Relaxed structures from a DFT study of interstitial C near the interface of SiO2 on the polar faces of 4H-SiC

They can include metastable forms and reference structures, such as a clean host or a free molecule. Learned potentials proposed many of the starting structures, and made any amorphous part.

A periodic cell (C183H16O126Si240, charge -1, net moment 1 μB), relaxed in HSE06:
565
Lattice="10.6704 11.089 0 -11.524 11.089 0 -0.8096 0.6209 25.9901" pbc="T T T"
C 4.046 4.647 0.504
C 3.623 15.713 0.548
C 3.134 7.642 0.633
C 2.731 18.715 0.648
C 0.95 5.303 0.73
C -4.959 6.857 0.728
C 6.124 6.898 0.705
C -2.843 9.035 0.723
C 8.246 9.068 0.705
C -6.592 12.73 0.665
C 0.525 16.398 0.74
C 1.878 2.39 0.774
C -1.099 3.055 0.806
C -1.927 6.07 0.822
C 0.163 8.303 0.821
C -5.804 9.82 0.798
C 5.27 9.915 0.75
C -8.784 10.569 0.773
C 2.306 10.571 0.773
C -0.698 11.221 0.792
C 10.418 11.216 0.785
C -3.584 12.151 0.762
C 7.509 12.162 0.778
C 4.481 12.746 0.787
C 1.452 13.48 0.791
C -1.532 14.156 0.81
C -4.511 15.002 0.798
C 6.591 14.982 0.832
C -2.36 17.185 0.806
C -0.256 19.392 0.822
Si 2.733 5.867 1.171
Si -7.905 13.998 1.238
Si 2.32 16.933 1.181
Si -6.232 8.085 1.346
Si 4.847 8.154 1.297
Si -4.078 10.335 1.288
Si 7.003 10.366 1.29
Si 3.201 13.985 1.279
Si -5.808 16.248 1.297
Si 5.289 16.213 1.327
Si -3.696 18.443 1.343
Si 0.59 3.585 1.396
Si -2.378 4.322 1.413
Si -0.242 6.594 1.442
Si -3.262 7.322 1.363
Si 1.877 8.844 1.355
Si -1.134 9.514 1.391
Si -7.07 11.05 1.376
Si 4.001 11.089 1.436
Si -10.073 11.76 1.393
Si 1.023 11.76 1.391
Si -4.942 13.284 1.377
Si 6.127 13.275 1.418
Si 0.169 14.674 1.399
Si -2.803 15.432 1.399
Si -0.667 17.687 1.446
Si 1.46 19.914 1.355
Si -1.561 20.605 1.385
Si -1.908 12.469 1.519
Si 9.189 12.465 1.52
C 2.737 5.856 3.126
C 2.309 16.941 3.141
C -3.234 7.325 3.248
C -6.231 8.08 3.232
C 4.862 8.107 3.201
C 1.89 8.818 3.246
C -4.076 10.323 3.206
C 7.017 10.33 3.212
C -7.913 13.999 3.167
C 3.169 14.004 3.215
C -5.812 16.221 3.199
C 5.287 16.208 3.228
C -3.665 18.427 3.232
C 1.468 19.905 3.243
C 0.609 3.617 3.275
C -2.37 4.365 3.286
C -0.233 6.58 3.298
C -1.112 9.532 3.274
C -7.072 11.046 3.254
C 4.005 11.05 3.311
C -10.063 11.767 3.272
C 1.026 11.768 3.279
C -4.944 13.257 3.257
C 6.16 13.255 3.298
C 0.177 14.709 3.28
C -2.803 15.464 3.272
C -0.663 17.673 3.3
C -1.539 20.623 3.269
C -1.938 12.491 3.352
C 9.166 12.488 3.355
Si 2.331 4.138 3.822
Si 4.435 6.369 3.81
Si -4.517 8.579 3.843
Si 6.574 8.591 3.833
Si -6.228 14.495 3.848
Si 1.899 15.226 3.844
Si 4.007 17.437 3.837
Si 0.201 1.905 3.93
Si -0.663 4.853 3.9
Si -3.673 5.601 3.869
Si 1.484 7.085 3.853
Si -1.528 7.813 3.894
Si -7.501 9.315 3.872
Si 3.588 9.323 3.882
Si 0.606 10.039 3.89
Si -2.384 10.761 3.909
Si 8.71 10.762 3.91
Si -5.364 11.53 3.871
Si 5.723 11.532 3.89
Si -8.348 12.279 3.861
Si 2.736 12.287 3.891
Si -0.229 12.995 3.932
Si -3.238 13.738 3.899
Si 7.861 13.732 3.916
Si 4.863 14.484 3.875
Si -1.092 15.945 3.898
Si -4.101 16.703 3.853
Si 1.059 18.17 3.856
Si -1.958 18.906 3.89
Si 0.18 21.125 3.885
C 2.336 4.136 5.735
C 4.444 6.359 5.722
C -4.517 8.574 5.744
C 6.577 8.576 5.738
C -6.222 14.483 5.748
C -4.093 16.697 5.747
C 4.015 17.442 5.742
C 0.194 1.906 5.804
C -0.662 4.858 5.779
C -3.665 5.604 5.761
C 1.483 7.082 5.751
C -1.522 7.815 5.778
C -7.499 9.313 5.767
C 3.595 9.309 5.777
C 0.611 10.039 5.786
C -2.384 10.764 5.789
C 8.714 10.763 5.791
C -5.363 11.516 5.761
C 5.732 11.514 5.78
C -8.347 12.272 5.764
C 2.74 12.274 5.791
C -0.238 12.996 5.808
C -3.238 13.733 5.779
C 7.865 13.73 5.794
C 4.873 14.479 5.773
C 1.901 15.228 5.755
C -1.093 15.949 5.778
C 1.056 18.172 5.754
C -1.951 18.906 5.774
C 0.186 21.127 5.78
Si 0.634 3.638 6.382
Si -2.376 4.37 6.382
Si 2.755 5.855 6.378
Si -0.224 6.587 6.372
Si -3.241 7.335 6.367
Si -6.222 8.075 6.375
Si 4.875 8.077 6.373
Si 1.897 8.806 6.395
Si -1.096 9.54 6.403
Si -4.091 10.286 6.399
Si 7.005 10.286 6.403
Si -7.068 11.035 6.392
Si 4.024 11.034 6.402
Si -10.049 11.766 6.405
Si 1.042 11.767 6.416
Si -1.955 12.494 6.39
Si 9.145 12.492 6.393
Si -4.948 13.238 6.378
Si 6.15 13.235 6.391
Si -7.919 13.992 6.386
Si 3.172 13.993 6.404
Si 0.202 14.728 6.389
Si -2.807 15.462 6.374
Si -5.805 16.214 6.356
Si 5.292 16.209 6.372
Si 2.325 16.943 6.391
Si -0.653 17.677 6.372
Si -3.671 18.428 6.361
Si 1.472 19.895 6.391
Si -1.523 20.629 6.401
C -0.217 6.59 8.249
C -3.241 7.341 8.242
C -5.804 16.211 8.241
C -0.644 17.678 8.249
C -3.668 18.43 8.238
C 0.641 3.636 8.259
C -2.371 4.366 8.259
C 2.755 5.85 8.277
C -6.216 8.072 8.27
C 4.882 8.072 8.269
C -9.195 8.804 8.282
C 1.9 8.804 8.285
C -1.093 9.543 8.288
C -4.089 10.287 8.291
C 7.01 10.286 8.294
C -7.067 11.028 8.288
C 4.027 11.028 8.299
C -10.048 11.766 8.294
C 1.043 11.766 8.305
C -1.954 12.487 8.262
C 9.146 12.486 8.264
C -4.949 13.223 8.261
C 6.149 13.222 8.273
C -7.915 13.983 8.285
C 3.179 13.983 8.301
C 0.21 14.724 8.267
C -2.799 15.455 8.253
C 5.293 16.21 8.254
C 2.326 16.939 8.289
C -1.517 20.631 8.285
Si -1.06 3.112 8.85
Si -1.939 6.123 8.827
Si -4.538 14.955 8.832
Si 6.56 14.954 8.841
Si -2.366 17.212 8.824
Si 1.05 5.354 8.908
Si -4.938 6.839 8.892
Si -7.913 7.572 8.919
Si 3.184 7.573 8.915
Si 0.192 8.308 8.903
Si -2.806 9.053 8.905
Si -5.793 9.79 8.922
Si 5.303 9.791 8.925
Si -8.769 10.528 8.914
Si 2.325 10.53 8.921
Si -11.765 11.272 8.908
Si -0.671 11.273 8.913
Si -3.655 12.014 8.916
Si 7.444 12.013 8.92
Si -6.646 12.748 8.937
Si 4.45 12.748 8.948
Si -9.617 13.497 8.922
Si 1.476 13.497 8.933
Si -1.49 14.201 8.852
Si -7.495 15.705 8.913
Si 3.601 15.705 8.926
Si 0.621 16.442 8.915
Si -5.365 17.928 8.887
Si -0.233 19.396 8.901
Si -3.231 20.141 8.903
C -1.044 3.097 10.709
C -1.936 6.125 10.673
C -1.473 14.185 10.712
C -4.543 14.941 10.682
C 6.554 14.94 10.69
C -2.363 17.213 10.671
C 1.052 5.348 10.816
C -4.933 6.834 10.787
C -7.905 7.571 10.824
C 3.192 7.572 10.82
C 0.191 8.299 10.791
C -2.804 9.049 10.798
C -5.789 9.787 10.825
C 5.308 9.788 10.828
C -8.769 10.526 10.8
C 2.324 10.528 10.808
C -11.765 11.277 10.798
C -0.672 11.278 10.804
C -3.648 12.016 10.826
C 7.451 12.015 10.829
C -9.616 13.503 10.826
C 1.478 13.502 10.838
C -7.487 15.702 10.819
C 3.609 15.702 10.831
C 0.623 16.434 10.823
C -5.359 17.923 10.783
C -0.233 19.387 10.79
C -3.229 20.137 10.796
C -6.646 12.743 10.865
C 4.451 12.743 10.875
Si -2.366 4.358 11.089
Si -2.794 15.447 11.089
Si 0.604 3.627 11.45
Si -5.327 5.096 11.39
Si 2.764 5.848 11.448
Si -0.259 6.565 11.394
Si -3.216 7.302 11.386
Si -9.201 8.802 11.416
Si 1.895 8.802 11.416
Si -1.086 9.546 11.395
Si -4.078 10.283 11.437
Si 7.02 10.282 11.438
Si -10.051 11.767 11.4
Si 1.042 11.768 11.411
Si -4.92 13.257 11.447
Si -5.754 16.186 11.383
Si -0.686 17.653 11.395
Si -3.643 18.391 11.384
Si -1.511 20.634 11.392
Si -1.51 1.429 11.452
Si -6.196 8.063 11.463
Si 4.9 8.064 11.461
Si -7.075 11.001 11.475
Si 4.019 11.002 11.481
Si -1.94 12.518 11.456
Si 6.178 13.256 11.452
Si -7.924 13.994 11.494
Si 3.172 13.993 11.506
Si 0.174 14.713 11.461
Si 2.336 16.936 11.457
C -2.356 4.337 12.812
C -2.785 15.427 12.812
C -5.278 5.08 13.268
C -0.284 6.532 13.293
C -3.195 7.268 13.28
C -9.217 8.796 13.29
C 1.878 8.796 13.289
C -1.081 9.557 13.263
C -4.075 10.279 13.324
C 7.024 10.279 13.324
C -10.042 11.766 13.254
C 1.049 11.766 13.268
C -5.705 16.17 13.261
C -0.711 17.62 13.294
C -3.622 18.358 13.277
C -1.505 20.647 13.259
C -1.509 1.453 13.429
C 0.567 3.629 13.399
C 2.787 5.86 13.352
C -6.175 8.053 13.402
C 4.921 8.056 13.402
C -7.074 10.978 13.395
C 4.02 10.981 13.401
C -1.942 12.542 13.433
C -4.903 13.267 13.377
C 6.197 13.266 13.383
C 0.136 14.714 13.414
C 2.358 16.948 13.362
C -7.939 14.011 13.454
C 3.156 14.01 13.468
Si -0.901 4.793 13.837
Si -3.457 5.436 13.787
Si -1.5 7.813 13.841
Si -1.331 15.882 13.842
Si -3.886 16.526 13.785
Si -1.926 18.902 13.837
Si -2.738 2.881 13.872
Si -6.539 6.296 13.922
Si 4.558 6.299 13.914
Si 1.422 7.071 13.889
Si -10.477 10.047 13.875
Si 0.618 10.044 13.882
Si -2.368 10.773 13.928
Si 8.733 10.774 13.927
Si -3.169 13.971 13.871
Si 0.994 18.161 13.894
Si 0.235 1.875 13.973
Si 2.25 4.197 14.03
Si -4.431 8.525 13.956
Si 6.667 8.526 13.956
Si -7.537 9.212 14.025
Si 3.556 9.216 14.027
Si -5.352 11.517 13.957
Si 5.745 11.515 13.96
Si -8.357 12.235 13.951
Si 2.734 12.234 13.966
Si -0.202 12.96 13.998
Si -6.174 14.504 13.952
Si 4.924 14.503 13.96
Si 1.819 15.285 14.045
C -2.373 4.409 15.127
C -2.807 15.497 15.128
H 1.261 7.14 15.336
H 0.832 18.235 15.342
O -6.296 6.157 15.55
O 4.804 6.159 15.54
O -1.555 7.939 15.471
O -10.425 10.216 15.519
O 0.668 10.204 15.526
O -1.977 19.027 15.466
O 0.465 1.669 15.627
O 2.002 4.481 15.646
O -4.101 8.557 15.585
O 7.001 8.556 15.585
O -7.758 8.923 15.64
O 3.32 8.942 15.641
O -2.362 10.507 15.557
O 8.742 10.505 15.556
O -5.453 11.521 15.573
O 5.643 11.507 15.574
O -8.554 12.104 15.581
O 2.524 12.106 15.595
O -6.007 14.716 15.582
O 5.095 14.716 15.587
O 0.004 12.736 15.658
O 1.564 15.567 15.661
Si -2.607 8.997 16.123
Si -3.027 20.083 16.121
H -2.389 4.452 16.212
Si -9.979 11.629 16.208
Si 1.103 11.617 16.225
H -2.826 15.537 16.213
Si -6.328 16.003 16.509
Si 4.765 15.997 16.518
H -0.633 1.855 16.939
Si 2.411 5.135 17.078
O 2.45 6.748 17.07
Si -7.999 8.225 17.099
Si 3.094 8.239 17.099
Si -5.291 11.82 17.136
Si 5.826 11.822 17.133
H -1.117 12.837 17.083
Si 1.979 16.209 17.099
O 2.024 17.825 17.085
O -4.06 12.843 17.315
O 7.063 12.845 17.276
O 3.46 15.648 17.398
O -7.634 15.664 17.394
O -5.239 16.358 17.642
O -4.823 5.264 17.655
O 4.569 8.164 17.739
O -2.342 8.935 17.689
O -6.622 12.534 17.733
O 4.497 12.54 17.726
O -2.753 20.012 17.685
O -1.003 1.622 17.799
O -6.543 8.164 17.782
O -9.854 11.482 17.806
O 1.223 11.46 17.823
O -5.022 10.387 17.851
O 6.101 10.39 17.852
O -1.497 12.607 17.939
O -8.983 9.089 18.044
O 2.114 9.082 18.07
O 1.517 4.587 18.305
Si 8.252 13.246 18.294
O 1.098 15.658 18.335
Si -2.906 13.214 18.383
O -2.373 3.777 18.465
O -2.8 14.836 18.512
Si 5.596 9.045 18.607
Si -5.511 9.054 18.634
O -2.144 6.465 18.692
O -2.558 17.538 18.699
Si -2.699 7.97 18.931
Si -9.596 10.303 18.916
Si -3.116 19.047 18.926
O -4.308 8.062 19.046
Si 1.494 10.294 18.95
O -4.727 19.137 19.024
Si -6.954 13.294 19.127
Si 4.143 13.272 19.132
O -8.512 13.69 19.242
O 2.578 13.652 19.239
Si -5.627 16.113 19.238
Si -5.209 5.007 19.251
O 5.063 14.545 19.41
O -6.021 14.56 19.395
Si -2.388 5.052 19.461
Si -2.808 16.133 19.483
Si 1.907 3.703 19.62
Si 1.477 14.751 19.644
O -0.33 21.048 19.613
H -6.254 5.906 19.732
O 0.091 9.976 19.675
O 7.918 12.484 19.67
H -6.675 17.009 19.715
O -3.34 12.5 19.768
O 4.838 9.506 19.933
O -6.234 9.547 19.975
O 0.559 2.988 20.148
O -3.857 5.199 20.12
O -8.578 10.655 20.144
O -4.285 16.299 20.123
O 2.522 10.637 20.171
O 0.111 14.053 20.162
O -2.032 8.561 20.26
O -6.555 12.243 20.275
O 4.554 12.202 20.255
O -2.452 19.645 20.255
O -1.287 4.82 20.611
O -1.715 15.905 20.641
Si 4.082 10.72 20.66
Si -7.032 10.757 20.661
O 2.458 4.646 20.845
Si -0.988 9.647 20.832
Si -1.375 20.714 20.799
O 2.039 15.659 20.884
Si 8.349 12.207 21.191
Si -0.48 3.571 21.257
O -1.84 10.935 21.311
O 9.35 10.935 21.297
Si -2.841 12.211 21.273
Si -0.921 14.638 21.279
O -1.495 2.419 21.697
O 1.041 6.654 21.743
O -1.976 13.51 21.711
O 0.704 17.679 21.826
O 6.983 11.992 22.006
O -0.583 20.014 22.024
O -0.245 8.957 22.095
Si 1.674 5.216 22.151
O 4.617 10.602 22.18
O -6.578 10.67 22.211
O -4.169 11.991 22.192
Si 1.284 16.21 22.217
O 0.445 4.175 22.458
O 0.004 15.22 22.486
Si 0.17 7.558 22.768
Si -0.181 18.647 22.768
Si 5.704 11.589 22.929
Si -5.469 11.513 23.06
O -1.162 6.722 23.199
O -1.535 17.85 23.209
O 2.56 5.448 23.478
O 4.871 12.808 23.501
O 2.181 16.364 23.542
O -6.289 12.656 23.823
O -2.308 4.443 24.13
O 1.102 7.732 24.081
O -2.74 15.576 24.144
O 0.742 18.954 24.064
O 2.06 10.003 24.224
O 6.383 10.808 24.166
O -1.43 2 24.334
O -7.163 8.167 24.291
O -4.44 8.231 24.326
O 3.853 8.191 24.287
O 6.601 8.33 24.299
O -4.938 10.642 24.296
O -11.08 11.325 24.344
O 2.249 12.659 24.338
O -1.863 13.133 24.332
O -7.346 14.8 24.268
O -6.462 17.125 24.318
O -6.025 5.943 24.355
O -8.743 10.096 24.353
O -2.396 10.38 24.38
O -0.028 11.384 24.374
O -8.859 12.668 24.383
O -2.708 21.382 24.403
Si -1.539 5.847 24.497
O 3.838 14.615 24.512
Si -1.954 16.978 24.496
H 4.202 10.38 24.573
Si -7.834 16.269 24.61
Si 3.325 16.08 24.674
Si -5.797 7.469 24.849
Si 5.263 7.564 24.832
Si -8.654 8.543 24.789
Si 2.335 8.525 24.767
Si 7.333 9.72 24.829
Si 3.83 12.956 24.83
Si -7.413 13.296 24.767
Si -3.795 9.663 24.859
Si -9.586 11.332 24.921
Si 1.505 11.353 24.896
Si 9.637 11.626 24.913
Si -1.497 11.662 24.919
Si -2.356 3.112 25.079
Si -2.779 14.234 25.082
O -0.136 5.623 25.32
O -0.554 16.761 25.322
O -2.552 6.759 25.379
C 4.206 11.093 25.378
O -4.138 13.271 25.381
O 6.946 13.278 25.395
O -2.985 17.894 25.361
H 0.982 3.018 25.67
H -0.665 8.887 25.716
H -6.64 10.448 25.695
H 0.598 14.104 25.683
H -5.291 15.601 25.694
H 5.793 15.554 25.73
H -1.089 19.967 25.718
